Relaxed structures from a DFT study of an adatom of Ti on free-standing monolayer 1T-PtS2

They can include metastable forms and reference structures, such as a clean host or a free molecule. Learned potentials proposed many of the starting structures, and made any amorphous part.

A slab (Pt25S50Ti, charge +2, net moment 2 μB), relaxed in r2SCAN+rVV10:
76
Lattice="17.6178 0 0 -8.8089 15.2574 0 0 0 18" pbc="T T F"
S 8.809 0.997 7.037
S 7.035 4.063 7.007
S 10.584 4.063 7.007
S 5.267 7.132 7.037
S 8.809 7.135 7.007
S 12.352 7.132 7.037
S 1.785 1.032 7.054
S 5.257 0.99 7.07
S 12.361 0.99 7.07
S 15.833 1.032 7.054
S 0 4.057 7.102
S 3.486 4.059 7.071
S 14.133 4.059 7.07
S -1.747 7.122 7.083
S 1.748 7.122 7.083
S -3.516 10.184 7.083
S 0 10.172 7.093
S 3.516 10.184 7.083
S 7.037 10.211 7.07
S 10.581 10.211 7.07
S -5.296 13.231 7.102
S -1.768 13.212 7.082
S 1.769 13.212 7.082
S 5.297 13.23 7.102
S 8.809 13.197 7.054
Pt 0 0.001 8.24
Pt 3.539 0.022 8.344
Pt 7.049 0.001 8.304
Pt 10.57 0.001 8.304
Pt 14.08 0.022 8.344
Pt 1.788 3.055 8.345
Pt 5.294 3.057 8.28
Pt 8.809 3.053 8.254
Pt 12.325 3.057 8.279
Pt 15.831 3.055 8.345
Pt -3.524 6.105 8.304
Pt 0 6.103 8.34
Pt 3.525 6.105 8.305
Pt 7.048 6.103 8.255
Pt 10.57 6.103 8.255
Pt 8.809 9.146 8.279
Pt -5.284 9.154 8.304
Pt -1.761 9.156 8.331
Pt 1.762 9.156 8.331
Pt 5.285 9.154 8.304
Pt -3.524 12.208 8.339
Pt 0 12.207 8.33
Pt 3.525 12.208 8.339
Pt 7.059 12.184 8.344
Pt 10.56 12.184 8.344
S 7.058 2.056 9.519
S 10.561 2.056 9.519
S 5.309 5.085 9.52
S 8.809 5.087 9.491
S 12.31 5.085 9.52
S 7.061 8.119 9.519
S 10.558 8.119 9.52
S 0.001 1.997 9.619
S 3.558 2.055 9.58
S 14.06 2.055 9.58
S -1.776 5.088 9.583
S 1.777 5.088 9.583
S -3.541 8.128 9.552
S 0 8.136 9.578
S 3.541 8.128 9.552
S -5.291 11.176 9.582
S -1.764 11.191 9.578
S 1.765 11.191 9.578
S 5.292 11.176 9.582
S 8.809 11.15 9.58
S -7.08 14.26 9.618
S -3.514 14.253 9.582
S 0 14.261 9.551
S 3.515 14.253 9.582
S 7.081 14.26 9.618
Ti 0.001 0.001 10.993

A slab (Pt25S50Ti, charge +2), relaxed in r2SCAN+rVV10:
76
Lattice="17.6178 0 0 -8.8089 15.2574 0 0 0 18" pbc="T T F"
S 8.845 12.993 7.336
S 5.286 7.093 7.399
S 8.827 7.058 7.397
S 10.614 10.126 7.406
S 3.52 10.207 7.444
S 7.05 10.188 7.399
S 8.82 1 7.53
S 7.032 4.015 7.477
S 10.642 4.001 7.538
S -1.75 7.147 7.543
S 1.739 7.131 7.496
S 12.354 7.093 7.463
S -3.512 10.185 7.495
S -0.005 10.203 7.501
S -5.284 13.246 7.519
S -1.766 13.24 7.519
S 1.757 13.248 7.529
S 5.234 1.007 7.554
S 3.434 4 7.568
S 14.158 4.037 7.645
S 5.276 13.309 7.581
S 12.399 0.991 7.665
S -0.049 4.105 7.73
S 1.627 1.031 7.774
S 15.87 1.075 7.931
Pt 5.299 9.145 8.643
Pt 8.817 9.11 8.618
Pt 8.808 3.044 8.748
Pt 3.534 6.121 8.708
Pt 7.048 6.082 8.667
Pt 10.575 6.083 8.702
Pt -5.279 9.142 8.706
Pt 1.775 9.184 8.719
Pt 7.071 12.135 8.684
Pt 10.592 12.135 8.703
Pt 7.032 0.006 8.772
Pt 5.266 3.046 8.775
Pt -3.527 6.152 8.79
Pt 0.016 6.193 8.841
Pt -1.759 9.194 8.763
Pt -3.526 12.213 8.755
Pt -0.006 12.222 8.764
Pt 3.518 12.2 8.755
Pt 8.817 15.051 8.848
Pt -5.307 15.249 8.831
Pt 1.745 15.254 8.814
Pt 12.345 3.054 8.86
Pt 1.744 3.111 8.978
Pt 5.231 15.213 9.004
Pt -1.754 3.242 9.086
S 7.055 8.12 9.879
S 10.544 8.12 9.903
S 3.567 8.156 9.919
S 8.817 11.098 9.898
S 7.044 2.058 9.998
S 5.297 5.117 9.958
S 8.796 5.097 9.954
S 12.313 5.129 10.032
S -3.534 8.18 10.003
S 0.029 8.23 10.021
S 5.292 11.131 9.956
S -5.279 11.154 9.982
S -1.765 11.212 10.007
S 1.772 11.188 9.985
S -7.039 14.098 10.035
S -3.527 14.236 10.016
S -0.023 14.249 10.022
S 3.545 2.038 10.107
S 10.544 2.049 10.058
S 1.832 5.228 10.083
S 3.446 14.171 10.101
S -1.786 5.309 10.154
S 6.981 13.998 10.293
Ti 16.198 1.019 10.413
S 14.03 2.057 10.406
S 0.06 2.727 10.664

A slab (Pt25S50Ti, charge +2, net moment 2 μB), relaxed in r2SCAN+rVV10:
76
Lattice="17.6178 0 0 -8.8089 15.2574 0 0 0 18" pbc="T T F"
S 5.274 0.996 7.226
S 8.825 0.996 7.226
S 3.492 4.05 7.218
S 10.606 4.049 7.218
S 7.049 4.057 7.166
S 1.738 7.119 7.226
S 5.277 7.126 7.166
S 8.821 7.126 7.166
S 12.36 7.119 7.226
S 3.514 10.195 7.226
S 7.049 10.21 7.218
S 10.584 10.195 7.226
S 1.731 0.998 7.309
S 12.368 0.998 7.309
S -0.031 4.05 7.309
S 14.13 4.05 7.309
S -1.76 7.114 7.268
S -3.514 10.176 7.251
S -0.005 10.176 7.251
S -5.288 13.226 7.268
S -1.76 13.215 7.251
S 1.769 13.226 7.268
S 5.287 13.262 7.309
S 8.811 13.262 7.309
S 15.858 1.017 7.365
Pt 5.294 3.055 8.437
Pt 8.804 3.055 8.437
Pt 3.532 6.107 8.437
Pt 7.049 6.103 8.404
Pt 10.567 6.107 8.437
Pt 5.287 9.147 8.437
Pt 8.811 9.147 8.437
Pt 3.535 -0.001 8.515
Pt 7.049 0 8.477
Pt 10.564 -0.001 8.515
Pt 1.798 3.071 8.526
Pt 12.301 3.071 8.526
Pt -3.525 6.112 8.515
Pt 0.005 6.112 8.515
Pt -5.283 9.155 8.477
Pt -1.76 9.158 8.501
Pt 1.763 9.155 8.477
Pt -7.039 12.199 8.515
Pt -3.519 12.205 8.501
Pt 0 12.205 8.502
Pt 3.52 12.199 8.515
Pt 7.049 12.167 8.526
Pt -1.76 3.066 8.616
Pt -8.794 15.25 8.616
Pt 5.275 15.25 8.616
S 3.568 2.054 9.741
S 7.049 2.059 9.685
S 10.531 2.054 9.742
S 1.802 5.113 9.741
S 5.305 5.096 9.667
S 8.794 5.096 9.668
S 12.297 5.113 9.741
S -3.534 8.144 9.74
S 0.015 8.144 9.74
S 3.547 8.125 9.685
S 7.049 8.118 9.667
S 10.551 8.125 9.685
S 5.283 11.143 9.742
S 8.816 11.143 9.741
S -5.284 11.175 9.74
S -1.76 11.189 9.745
S 1.765 11.175 9.74
S -3.51 14.248 9.74
S -0.01 14.248 9.74
S -1.76 5.128 9.806
S -7.008 14.219 9.805
S 3.49 14.219 9.806
S 0.068 2.072 9.895
S 14.032 2.072 9.895
S 7.05 14.166 9.895
Ti 15.859 1.018 10.834

A slab (Pt25S50Ti), relaxed in r2SCAN+rVV10:
76
Lattice="17.6178 0 0 -8.8089 15.2574 0 0 0 18" pbc="T T F"
S -5.06 13.324 7.025
S 5.061 13.326 7.028
S 1.767 1.006 7.164
S 5.277 1.024 7.18
S 8.808 1.039 7.157
S 12.339 1.025 7.181
S 15.85 1.007 7.165
S 0 4.066 7.173
S 3.526 4.073 7.188
S 7.054 4.086 7.191
S 10.563 4.086 7.19
S 14.091 4.073 7.189
S -1.766 7.115 7.203
S 1.767 7.115 7.203
S -3.544 10.156 7.228
S 0 10.17 7.21
S 3.545 10.156 7.23
S -1.725 13.215 7.174
S 1.726 13.215 7.175
S 8.807 13.178 7.186
S 5.292 7.136 7.261
S 12.325 7.136 7.259
S 8.809 7.234 7.34
S 7.129 10.131 7.415
S 10.489 10.132 7.414
Pt -0.001 0.002 8.406
Pt 3.565 0.004 8.397
Pt 7.058 0.006 8.403
Pt 10.559 0.007 8.403
Pt 14.052 0.006 8.399
Pt 1.762 3.043 8.417
Pt 5.286 3.05 8.429
Pt 15.855 3.044 8.418
Pt 8.808 3.057 8.434
Pt 12.331 3.05 8.43
Pt 0 6.094 8.437
Pt -6.975 12.226 8.382
Pt -3.492 12.213 8.425
Pt 3.493 12.213 8.427
Pt 6.977 12.224 8.388
Pt -3.518 6.096 8.46
Pt 3.518 6.096 8.461
Pt 7.04 6.102 8.498
Pt 10.578 6.102 8.497
Pt -5.281 9.146 8.533
Pt -1.76 9.147 8.454
Pt 1.76 9.147 8.455
Pt 5.281 9.146 8.535
Pt 0 12.202 8.451
Pt 8.81 9.111 8.774
S 0 2.026 9.653
S 3.519 2.034 9.678
S 7.049 2.031 9.67
S 10.568 2.032 9.67
S 14.098 2.036 9.679
S -1.753 5.064 9.679
S 1.753 5.063 9.679
S 5.277 5.058 9.699
S 8.809 5.063 9.722
S 12.34 5.06 9.698
S -3.491 8.121 9.722
S 0 8.123 9.691
S 3.491 8.12 9.723
S -5.262 11.245 9.685
S -1.759 11.174 9.712
S 1.759 11.174 9.713
S 5.261 11.245 9.687
S -7.069 14.245 9.705
S -3.499 14.249 9.652
S 3.497 14.25 9.654
S 7.066 14.244 9.704
S -0.001 14.257 9.658
S 10.659 8.05 9.85
S 6.96 8.05 9.851
Ti 8.813 12.269 9.943
S 8.815 10.372 10.975

A slab (Pt25S50Ti), relaxed in r2SCAN+rVV10:
76
Lattice="17.6178 0 0 -8.8089 15.2574 0 0 0 18" pbc="T T F"
S 0.24 4.216 7.387
S 5.265 1.032 7.481
S 8.738 1.02 7.494
S 12.045 1.134 7.473
S 3.505 4.09 7.503
S 7.019 4.134 7.463
S 1.785 7.177 7.522
S 5.31 7.2 7.539
S -1.782 13.204 7.536
S 1.727 1.007 7.586
S 10.607 4.088 7.564
S -1.768 7.089 7.582
S 12.357 7.085 7.61
S 8.826 7.154 7.561
S -3.524 10.143 7.571
S 0.002 10.158 7.562
S 3.555 10.199 7.593
S 10.581 10.179 7.622
S -5.292 13.193 7.578
S 1.748 13.207 7.584
S 7.055 10.288 7.684
S 14.134 3.946 7.783
S 8.834 13.243 7.76
S 5.338 13.293 7.799
S 15.787 0.947 7.946
Pt 5.278 3.078 8.723
Pt 8.757 3.072 8.721
Pt 3.546 6.139 8.746
Pt 7.005 0.002 8.754
Pt 1.821 3.094 8.766
Pt 0.041 6.123 8.784
Pt 7.048 6.134 8.773
Pt 10.57 6.102 8.829
Pt -5.268 9.128 8.84
Pt -1.757 9.134 8.813
Pt 1.771 9.168 8.811
Pt -3.516 12.184 8.81
Pt -0.027 12.192 8.805
Pt -5.258 15.255 8.787
Pt 1.648 15.253 8.815
Pt 12.239 3.036 8.926
Pt -1.642 3.089 8.915
Pt 14.11 6.068 8.874
Pt 5.299 9.193 8.859
Pt 8.824 9.164 8.858
Pt -7.001 12.179 8.905
Pt 3.49 12.202 8.883
Pt 7.087 12.241 9.048
Pt -8.673 15.219 9.029
Pt 4.996 15.251 9.009
S 3.574 2.037 10.024
S 10.391 2.037 10.044
S 7.013 2.054 9.966
S 1.817 5.117 10.003
S 5.29 5.097 9.993
S 8.777 5.078 10.015
S 3.534 8.133 10.041
S -3.517 14.232 10.036
S -1.672 5.111 10.075
S 12.313 5.103 10.137
S -3.504 8.122 10.073
S 0.012 8.144 10.063
S 7.059 8.133 10.084
S 10.577 8.124 10.087
S -5.233 11.151 10.097
S -1.768 11.17 10.054
S 1.715 11.182 10.079
S -6.885 14.216 10.149
S -0.099 14.221 10.054
S 3.3 14.192 10.146
S 8.878 11.138 10.186
S 5.251 11.196 10.176
Ti 15.554 1.029 10.334
S 0.134 2.082 10.27
S 13.386 1.759 10.591
S 7.575 14.045 10.613

A slab (Pt25S50Ti, charge +1, net moment 1 μB), relaxed in r2SCAN+rVV10:
76
Lattice="17.6178 0 0 -8.8089 15.2574 0 0 0 18" pbc="T T F"
S -5.068 13.323 7.068
S 5.104 13.317 7.114
S 1.734 0.992 7.238
S 5.264 1.028 7.207
S 12.344 1.036 7.218
S 15.862 0.998 7.242
S 8.809 1.055 7.176
S -0.011 4.061 7.238
S 3.506 4.067 7.232
S 7.045 4.1 7.226
S 10.564 4.106 7.235
S 14.094 4.076 7.241
S -1.771 7.113 7.249
S 1.753 7.11 7.247
S -0.004 10.168 7.233
S -1.728 13.222 7.186
S 1.736 13.228 7.189
S 5.278 7.132 7.292
S 12.322 7.144 7.298
S -3.544 10.157 7.255
S 3.533 10.154 7.253
S 8.788 13.175 7.279
S 8.8 7.255 7.384
S 7.095 10.134 7.439
S 10.491 10.155 7.454
Pt 3.567 0.003 8.435
Pt 7.057 0.016 8.418
Pt 10.554 0.018 8.427
Pt -6.948 12.232 8.432
Pt -3.483 12.22 8.448
Pt 6.926 12.192 8.449
Pt 14.044 0.009 8.453
Pt 1.752 3.038 8.478
Pt 15.848 3.044 8.483
Pt 5.279 3.053 8.462
Pt 8.803 3.07 8.464
Pt 12.324 3.061 8.473
Pt -0.008 6.093 8.489
Pt 3.507 6.09 8.5
Pt 7.032 6.111 8.534
Pt 10.569 6.119 8.538
Pt 14.093 6.101 8.506
Pt 1.75 9.147 8.487
Pt -1.762 9.151 8.487
Pt 0 12.209 8.463
Pt 3.486 12.219 8.453
Pt 8.796 15.252 8.51
Pt 5.259 9.135 8.566
Pt -5.278 9.154 8.566
Pt 8.8 9.146 8.817
S -0.008 2.028 9.732
S 3.523 2.027 9.721
S 7.048 2.034 9.693
S 10.555 2.036 9.702
S 14.081 2.028 9.729
S -1.765 5.068 9.734
S 1.749 5.062 9.73
S 5.273 5.058 9.733
S 12.328 5.068 9.741
S -0.005 8.132 9.73
S -1.752 11.19 9.727
S 1.757 11.189 9.724
S 5.232 11.218 9.739
S -5.245 11.253 9.72
S -3.486 14.257 9.679
S -0.005 14.267 9.672
S 3.477 14.255 9.697
S 8.8 5.072 9.759
S -3.497 8.132 9.759
S 3.478 8.117 9.76
S 7.028 14.226 9.811
S -7.047 14.252 9.81
S 6.951 8.063 9.886
S 10.643 8.077 9.881
Ti 8.832 12.426 9.986
S 8.8 10.473 10.932

A slab (Pt25S50Ti, charge +1, net moment 1 μB), relaxed in r2SCAN+rVV10:
76
Lattice="17.6178 0 0 -8.8089 15.2574 0 0 0 18" pbc="T T F"
S 5.325 7.098 7.449
S 8.826 12.975 7.38
S 7.054 4.025 7.546
S 8.846 7.056 7.492
S 12.337 7.092 7.545
S 1.778 7.151 7.496
S 10.605 10.128 7.479
S -3.53 10.186 7.537
S -0.006 10.201 7.521
S 3.536 10.19 7.468
S 7.062 10.182 7.466
S 5.24 1.014 7.6
S 8.819 1.006 7.598
S 3.484 4.011 7.585
S 10.665 4.002 7.645
S 0.116 4.178 7.603
S -1.764 7.147 7.568
S -1.777 13.243 7.556
S 1.747 13.247 7.566
S -5.3 13.25 7.563
S 5.284 13.279 7.593
S 12.368 0.987 7.745
S 14.129 4.028 7.742
S 1.627 1.038 7.793
S 15.831 1.112 7.996
Pt 3.553 6.128 8.73
Pt 7.063 6.084 8.746
Pt 5.306 9.145 8.697
Pt 8.821 9.115 8.7
Pt 1.779 9.184 8.74
Pt 7.063 12.132 8.736
Pt 7.024 0.003 8.823
Pt 5.277 3.048 8.825
Pt 8.814 3.038 8.831
Pt 10.586 6.08 8.807
Pt 0.038 6.199 8.823
Pt -5.283 9.148 8.773
Pt -1.762 9.193 8.789
Pt -3.537 12.216 8.794
Pt -0.016 12.215 8.795
Pt 3.51 12.186 8.78
Pt 10.575 12.155 8.757
Pt 3.492 0 8.867
Pt -3.525 6.158 8.851
Pt 8.794 15.103 8.896
Pt 1.729 15.239 8.882
Pt 12.353 3.025 8.991
Pt 1.768 3.126 8.969
Pt 5.198 15.17 9.046
Pt -1.703 3.306 9.067
S 5.294 5.118 10.01
S 8.799 5.088 10.047
S 7.053 8.126 9.956
S 10.552 8.132 9.992
S 0.029 8.23 10.037
S 3.559 8.157 9.952
S 5.275 11.137 10.001
S 8.813 11.115 9.966
S -5.284 11.172 10.034
S -1.772 11.208 10.037
S 1.757 11.18 10.016
S 3.543 2.039 10.142
S 7.039 2.045 10.064
S 12.339 5.127 10.13
S 1.839 5.238 10.075
S -3.521 8.195 10.054
S -7.055 14.129 10.071
S 3.424 14.12 10.144
S -3.539 14.235 10.057
S -0.044 14.225 10.075
S 10.519 2.019 10.151
S -1.737 5.336 10.162
S 7.017 14.049 10.299
Ti 16.088 1.134 10.417
S 13.802 1.794 10.56
S 0.061 2.76 10.62

A slab (Pt25S50Ti, charge +1, net moment 1 μB), relaxed in r2SCAN+rVV10:
76
Lattice="17.6178 0 0 -8.8089 15.2574 0 0 0 18" pbc="T T F"
S 15.61 1.161 7.144
S 8.786 1.018 7.326
S 12.301 1.013 7.301
S 10.531 4.095 7.292
S 14.086 4.1 7.306
S 12.323 7.142 7.331
S 5.223 0.984 7.439
S 0.018 4.042 7.384
S 3.487 4.032 7.423
S 7.002 4.068 7.353
S -1.749 7.12 7.363
S 1.764 7.11 7.38
S 5.27 7.13 7.373
S 8.789 7.164 7.356
S -3.51 10.186 7.412
S 0.011 10.165 7.385
S 3.533 10.174 7.378
S 7.062 10.223 7.424
S 10.57 10.248 7.446
S -1.767 13.205 7.409
S 1.768 13.213 7.359
S 5.317 13.221 7.379
S 1.794 0.94 7.501
S -5.267 13.212 7.528
S 8.892 13.233 7.501
Pt 17.507 0.063 8.495
Pt 12.296 3.074 8.521
Pt 10.561 0.008 8.574
Pt 14.044 0.049 8.558
Pt 5.279 3.046 8.646
Pt 8.792 3.061 8.567
Pt 15.79 3.07 8.563
Pt 0.001 6.091 8.619
Pt 3.521 6.096 8.629
Pt 7.038 6.11 8.6
Pt 10.555 6.116 8.57
Pt 14.084 6.109 8.579
Pt -5.275 9.148 8.631
Pt -1.746 9.143 8.63
Pt 1.773 9.149 8.623
Pt 5.291 9.161 8.629
Pt 8.811 9.166 8.65
Pt 0.019 12.199 8.627
Pt 3.534 12.212 8.615
Pt -1.748 15.254 8.626
Pt 1.769 3.031 8.688
Pt -3.486 12.186 8.708
Pt 7.067 12.212 8.687
Pt -6.998 12.186 8.798
Pt -5.239 15.227 8.793
S 10.562 2.058 9.791
S 14.028 2.071 9.791
S 8.807 5.088 9.822
S 12.308 5.082 9.795
S 3.509 14.26 9.845
S 7.068 2.043 9.855
S -0.074 2.05 9.91
S -1.784 5.089 9.851
S 1.757 5.089 9.886
S 5.298 5.088 9.867
S -3.521 8.115 9.855
S 0.012 8.121 9.865
S 3.537 8.13 9.862
S 7.051 8.127 9.868
S 10.574 8.118 9.86
S -1.708 11.16 9.903
S 1.783 11.189 9.863
S 5.278 11.193 9.884
S 0.022 14.251 9.851
S 6.989 14.298 9.906
S 3.538 2.052 9.965
S -5.221 11.109 9.965
S 8.799 11.171 9.968
S -3.419 14.228 9.961
S -6.571 13.975 10.375
Ti -8.54 15.096 10.856

A slab (Pt25S50Ti, charge +1, net moment 3 μB), relaxed in r2SCAN+rVV10:
76
Lattice="17.6178 0 0 -8.8089 15.2574 0 0 0 18" pbc="T T F"
S 15.691 1.114 7.062
S 1.834 0.992 7.207
S 5.255 0.99 7.242
S 8.8 1.009 7.194
S 12.316 1.009 7.188
S 0.004 4.058 7.204
S 3.509 4.057 7.216
S 7.03 4.063 7.183
S 10.559 4.077 7.166
S 14.094 4.089 7.188
S -1.757 7.125 7.218
S 1.758 7.119 7.213
S 5.276 7.127 7.194
S 8.806 7.14 7.183
S 12.337 7.134 7.194
S -3.516 10.185 7.25
S 0.002 10.172 7.232
S 3.524 10.178 7.213
S 7.051 10.192 7.216
S 10.58 10.214 7.242
S -1.769 13.211 7.25
S 1.761 13.219 7.218
S 5.298 13.227 7.204
S 8.868 13.175 7.207
S -5.278 13.22 7.304
Pt 17.585 0.02 8.251
Pt 10.564 0.003 8.448
Pt 14.069 0.033 8.428
Pt 8.802 3.056 8.424
Pt 12.311 3.065 8.412
Pt 15.816 3.059 8.428
Pt -3.528 6.109 8.448
Pt 3.524 6.1 8.449
Pt 7.045 6.105 8.426
Pt 10.565 6.109 8.424
Pt 5.289 9.157 8.449
Pt 1.784 3.041 8.458
Pt 5.288 3.052 8.452
Pt 0.002 6.096 8.457
Pt -5.28 9.155 8.472
Pt -1.754 9.151 8.478
Pt 1.768 9.152 8.463
Pt 8.811 9.154 8.452
Pt -7.032 12.193 8.544
Pt -3.51 12.199 8.523
Pt 0.008 12.203 8.478
Pt 3.532 12.21 8.457
Pt 7.069 12.194 8.459
Pt -5.265 15.253 8.544
Pt -1.758 15.255 8.472
S -0.018 1.973 9.651
S 7.055 2.048 9.692
S 3.534 2.056 9.735
S 10.563 2.052 9.671
S 14.061 2.055 9.674
S -1.766 5.081 9.703
S 1.764 5.08 9.702
S 5.298 5.088 9.684
S 8.805 5.089 9.666
S 12.315 5.085 9.671
S -3.525 8.126 9.71
S 0.011 8.124 9.709
S 3.537 8.131 9.693
S 7.052 8.127 9.684
S 10.564 8.126 9.692
S -1.737 11.176 9.741
S 1.78 11.188 9.709
S 5.293 11.192 9.703
S 8.797 11.171 9.735
S 0.01 14.25 9.71
S 3.526 14.249 9.703
S 7.092 14.288 9.652
S -5.266 11.153 9.769
S -3.482 14.243 9.769
S -6.811 14.106 10.027
Ti -8.698 15.196 10.938

A slab (Pt25S50Ti, charge +2, net moment 2 μB), relaxed in HSE06:
76
Lattice="17.6268 0 0 -8.8134 15.2653 0 0 0 18" pbc="T T F"
S 1.783 1.03 7.043
S 8.814 0.995 7.028
S 15.843 1.03 7.044
S 7.039 4.064 6.997
S 10.589 4.064 6.998
S 5.268 7.135 7.029
S 8.814 7.138 6.997
S 12.359 7.135 7.029
S 8.813 13.206 7.043
S 5.259 0.989 7.06
S 12.369 0.988 7.062
S 0 4.061 7.094
S 3.485 4.06 7.061
S 14.142 4.06 7.063
S -1.748 7.125 7.078
S 1.748 7.126 7.077
S -3.516 10.188 7.076
S 0 10.177 7.09
S 3.517 10.189 7.077
S 7.04 10.218 7.061
S 10.587 10.218 7.061
S -5.296 13.235 7.091
S -1.768 13.217 7.076
S 1.769 13.217 7.077
S 5.297 13.236 7.093
Pt 0 0 8.217
Pt 5.296 3.058 8.249
Pt 8.814 3.054 8.224
Pt 7.052 6.106 8.224
Pt 10.575 6.106 8.224
Pt 8.814 9.151 8.249
Pt 3.541 0.02 8.314
Pt 7.053 0 8.275
Pt 10.575 0 8.276
Pt 14.088 0.02 8.317
Pt 1.787 3.056 8.316
Pt 12.331 3.058 8.251
Pt 15.84 3.056 8.317
Pt -3.526 6.108 8.276
Pt 0 6.106 8.313
Pt 3.526 6.108 8.276
Pt -5.287 9.158 8.275
Pt -1.762 9.16 8.306
Pt 1.763 9.16 8.306
Pt 5.287 9.158 8.275
Pt -3.526 12.213 8.311
Pt 0 12.212 8.305
Pt 3.526 12.213 8.312
Pt 7.061 12.19 8.315
Pt 10.567 12.19 8.315
S 8.813 5.089 9.439
S 3.559 2.054 9.527
S 7.061 2.057 9.468
S 10.566 2.057 9.469
S 14.068 2.055 9.529
S -1.779 5.09 9.534
S 1.779 5.089 9.533
S 5.312 5.086 9.468
S 12.315 5.087 9.469
S -3.544 8.131 9.503
S 0 8.139 9.532
S 3.544 8.131 9.503
S 7.065 8.123 9.468
S 10.562 8.123 9.468
S -5.295 11.18 9.532
S -1.765 11.197 9.531
S 1.765 11.197 9.532
S 5.295 11.181 9.532
S 8.814 11.156 9.527
S -3.517 14.261 9.531
S 0 14.27 9.503
S 3.517 14.261 9.533
S 0.001 1.995 9.556
S -7.083 14.267 9.554
S 7.087 14.267 9.556
Ti -8.81 15.264 11.003

A slab (Pt25S50Ti, charge +2), relaxed in HSE06:
76
Lattice="17.6268 0 0 -8.8134 15.2653 0 0 0 18" pbc="T T F"
S 5.286 7.097 7.422
S 8.831 7.06 7.418
S 10.618 10.13 7.428
S 7.053 10.194 7.42
S 8.849 12.992 7.353
S 7.035 4.014 7.5
S 1.738 7.134 7.519
S 12.36 7.098 7.486
S -3.514 10.191 7.521
S -0.007 10.209 7.527
S 3.52 10.213 7.469
S -1.767 13.246 7.548
S -5.286 13.251 7.548
S 5.237 1.004 7.581
S 8.824 0.997 7.556
S 3.432 3.998 7.59
S 10.653 3.998 7.563
S -1.752 7.152 7.567
S 1.756 13.255 7.556
S 5.275 13.32 7.604
S 12.404 0.988 7.688
S 14.162 4.044 7.665
S -0.054 4.108 7.749
S 1.63 1.026 7.798
S 15.883 1.075 7.958
Pt 5.3 9.149 8.645
Pt 8.821 9.113 8.618
Pt 3.534 6.123 8.709
Pt 7.05 6.084 8.668
Pt 10.579 6.086 8.703
Pt 12.344 9.146 8.71
Pt 1.775 9.188 8.723
Pt 7.075 12.137 8.685
Pt 10.597 12.137 8.704
Pt 7.035 0.004 8.778
Pt 5.268 3.046 8.777
Pt 8.812 3.044 8.751
Pt -3.53 6.157 8.793
Pt 0.014 6.197 8.842
Pt -1.76 9.199 8.769
Pt -3.527 12.218 8.762
Pt -0.007 12.227 8.771
Pt 3.518 12.206 8.759
Pt 8.82 15.048 8.847
Pt -5.31 15.254 8.839
Pt 1.744 15.261 8.821
Pt 12.35 3.055 8.865
Pt 1.744 3.114 8.979
Pt 5.233 15.222 9.009
Pt -1.759 3.247 9.088
S 5.298 5.119 9.938
S 8.799 5.1 9.934
S 7.057 8.123 9.859
S 10.547 8.122 9.883
S 3.568 8.158 9.9
S 5.294 11.138 9.937
S 8.818 11.102 9.876
S 7.047 2.061 9.981
S 10.55 2.05 10.042
S 12.318 5.131 10.013
S -3.536 8.183 9.988
S 0.029 8.233 10.005
S -5.28 11.156 9.967
S -1.766 11.217 9.994
S 1.773 11.192 9.97
S -7.04 14.1 10.02
S -3.528 14.242 10.003
S -0.023 14.255 10.009
S 3.544 2.042 10.088
S 1.829 5.225 10.062
S -1.787 5.31 10.135
S 3.449 14.179 10.084
S 6.982 14.021 10.278
Ti 16.214 1.021 10.407
S 14.05 2.054 10.397
S 0.045 2.735 10.647

A slab (Pt25S50Ti, charge +2, net moment 2 μB), relaxed in HSE06:
76
Lattice="17.6268 0 0 -8.8134 15.2653 0 0 0 18" pbc="T T F"
S 7.051 4.058 7.139
S 5.277 7.131 7.139
S 8.825 7.131 7.139
S 5.274 0.995 7.202
S 8.828 0.995 7.202
S 3.488 4.049 7.194
S 10.615 4.049 7.193
S -1.762 7.118 7.246
S 1.736 7.123 7.203
S 12.366 7.123 7.202
S -3.517 10.181 7.23
S -0.007 10.181 7.23
S 3.513 10.201 7.203
S 7.051 10.221 7.193
S 10.589 10.201 7.202
S -5.293 13.233 7.246
S -1.762 13.221 7.23
S 1.768 13.233 7.247
S 1.728 0.998 7.286
S 12.374 0.998 7.286
S 15.864 1.018 7.329
S -0.034 4.051 7.286
S 14.137 4.051 7.286
S 5.289 13.27 7.286
S 8.813 13.27 7.286
Pt 7.051 -0.001 8.433
Pt 5.296 3.056 8.391
Pt 8.807 3.056 8.391
Pt 3.532 6.111 8.391
Pt 7.051 6.106 8.355
Pt 10.57 6.111 8.39
Pt -5.287 9.16 8.433
Pt 1.762 9.16 8.434
Pt 5.287 9.152 8.391
Pt 8.815 9.152 8.391
Pt 3.535 -0.001 8.471
Pt 10.567 -0.001 8.472
Pt 1.799 3.074 8.483
Pt 12.304 3.074 8.483
Pt -3.528 6.115 8.471
Pt 0.004 6.115 8.472
Pt -1.762 9.162 8.459
Pt -7.044 12.205 8.471
Pt -3.522 12.211 8.459
Pt -0.002 12.211 8.459
Pt 3.52 12.205 8.472
Pt 7.051 12.171 8.483
Pt -1.763 3.066 8.564
Pt -8.802 15.259 8.564
Pt 5.277 15.259 8.564
S 7.051 2.062 9.619
S 5.307 5.099 9.599
S 8.796 5.099 9.599
S 3.548 8.129 9.619
S 7.051 8.121 9.599
S 10.554 8.128 9.618
S 3.569 2.057 9.676
S 10.533 2.057 9.675
S -1.762 5.127 9.738
S 1.803 5.116 9.676
S 12.299 5.116 9.675
S -3.538 8.147 9.676
S 0.014 8.147 9.676
S 5.285 11.147 9.676
S 8.817 11.147 9.675
S -5.29 11.18 9.676
S -1.762 11.195 9.683
S 1.765 11.181 9.676
S -7.017 14.229 9.737
S 3.493 14.229 9.738
S -3.514 14.257 9.676
S -0.011 14.257 9.676
S 0.062 2.071 9.815
S 14.042 2.071 9.816
S 7.052 14.178 9.815
Ti 15.866 1.018 10.861
